Relaxed structures: Fm-3m Cu(111) on R-3m GeSb2Te4(0001)

3 cells of Cu(111) on 1 of GeSb2Te4(0001), with [11-2] along [1-210]; the film is strained by −2.6% and −2.6% in the plane and +1.7% along its normal. The learned potential PET-MAD placed the film on the substrate, for up to three pairs of terminations. DFT then relaxed up to 6 Å on each side of the interface, with the rest of the substrate held and the rest of the film rigid, and the same atoms of each slab alone.

The slab of R-3m GeSb2Te4(0001) alone (2 Ge, 4 Sb and 8 Te atoms), relaxed in r2SCAN+rVV10:
14
Lattice="4.2598 0 0 -2.1299 3.6891 0 0 0 38.4" pbc="T T F"
Te 0.002 2.46 6.96
Sb 2.136 1.232 8.659
Te 0.001 0.002 10.67
Ge 0 2.459 12.326
Te 2.13 1.23 14.015
Sb 0 0 16.024
Te 0 2.459 17.724
Te 2.13 1.23 20.679
Sb 0 0 22.379
Te 0 2.459 24.387
Ge 2.13 1.23 26.076
Te -2.11 3.678 27.758
Sb -0.017 2.469 29.757
Te 2.149 1.218 31.457

The strained slab of Fm-3m Cu(111) alone (18 Cu atoms), relaxed in r2SCAN+rVV10:
18
Lattice="4.2598 0 0 -2.1299 3.6891 0 0 0 24" pbc="T T F"
Cu 0.681 1.164 6.78
Cu 2.811 2.393 6.78
Cu 0.681 3.623 6.78
Cu 2.11 1.18 8.86
Cu -0.02 2.41 8.86
Cu 2.11 3.639 8.86
Cu 3.537 1.191 10.942
Cu 1.407 2.421 10.942
Cu -0.723 3.651 10.942
Cu 0.708 1.208 13.031
Cu 2.838 2.438 13.031
Cu 0.708 3.668 13.031
Cu 2.125 1.202 15.091
Cu -0.005 2.432 15.091
Cu 2.125 3.661 15.091
Cu 3.546 1.202 17.156
Cu 1.416 2.431 17.156
Cu -0.714 3.661 17.156
